Relaxed point defects in In8S5Se7 (Imm2)

Each is one defect in a periodic cell, named by the atoms that it adds and removes. Nearby atoms may have rearranged, and its site needn't be the most stable one. Unless it was free, the lattice is the bulk crystal's, which may come from another functional.

One interstitial Ag atom (AgIn32S20Se28), relaxed in r2SCAN+rVV10 with the lattice free:
81
Lattice="7.98 7.9674 0 -7.9586 7.946 0 -11.97 -11.9511 16.5849" pbc="T T T"
Se -1.89 7.937 0.031
Se 1.916 7.936 0.033
Se -6.055 7.954 0.031
Se 6.077 7.977 0.033
In 0.016 9.932 0.002
Se -1.887 11.929 0.008
Se 1.922 11.93 0.008
In 0.019 13.926 0.002
In -3.976 3.968 1.541
In -3.969 11.923 1.541
S 0.003 1.873 2.611
S -7.958 6.123 2.6
S 0.011 6.072 2.611
S 0.013 9.768 2.6
In -1.771 -0.003 2.792
In -6.184 7.942 2.79
In -1.761 7.95 2.79
In 1.785 7.948 2.792
Se -3.974 1.772 2.897
Se -3.963 6.163 2.898
Se 3.987 6.173 2.897
Se -3.982 9.728 2.898
Ag 0.007 3.973 4.153
Se -5.811 -0.022 5.496
Se -2.155 0 5.496
Se -2.145 7.934 5.495
Se -5.8 7.957 5.495
In -3.981 -2.192 5.581
In -3.985 2.17 5.581
In -3.986 5.766 5.584
In -3.959 10.125 5.584
S -10.115 3.957 5.703
S -5.81 3.966 5.703
S -2.096 3.968 5.695
S 2.11 3.977 5.695
In -7.969 -0.016 6.937
In -7.956 7.94 6.937
In -6.058 -3.991 8.294
S -7.975 -2.123 8.305
Se -4.004 -2.128 8.291
Se -11.961 2.097 8.293
S -7.964 2.087 8.293
Se -3.963 2.106 8.291
S 0.009 2.1 8.305
In -9.892 3.961 8.258
In -6.033 3.962 8.258
In -1.909 3.968 8.294
S -7.961 5.837 8.293
Se -3.964 5.827 8.293
In -11.953 -0.022 9.778
In -3.983 -0.011 9.778
S -9.812 -3.999 10.848
S -6.135 -3.99 10.848
S -9.804 3.964 10.816
S -6.121 3.959 10.816
In -7.968 -5.764 10.983
In -7.979 -2.225 10.983
In -7.967 2.196 10.961
In -7.958 5.728 10.961
Se -14.153 -0.029 11.111
Se -9.752 -0.014 11.111
Se -6.193 -0.014 11.095
Se -1.773 -0.008 11.095
Se -7.976 -6.187 13.699
Se -15.935 -1.822 13.686
Se -7.971 -1.803 13.699
Se -7.971 1.778 13.686
In -10.19 -7.984 13.803
In -13.721 -0.026 13.828
In -10.184 -0.018 13.828
In -5.756 -0.006 13.803
S -11.959 -6.136 13.963
S -11.95 -1.867 14.002
S -3.987 -1.854 13.963
S -11.955 1.823 14.002
In -15.943 -4.006 15.049
In -7.973 -3.995 15.049
In -11.968 -9.963 16.541
In -11.959 -5.995 16.541
Se -13.866 -7.976 16.576
Se -10.061 -7.981 16.576
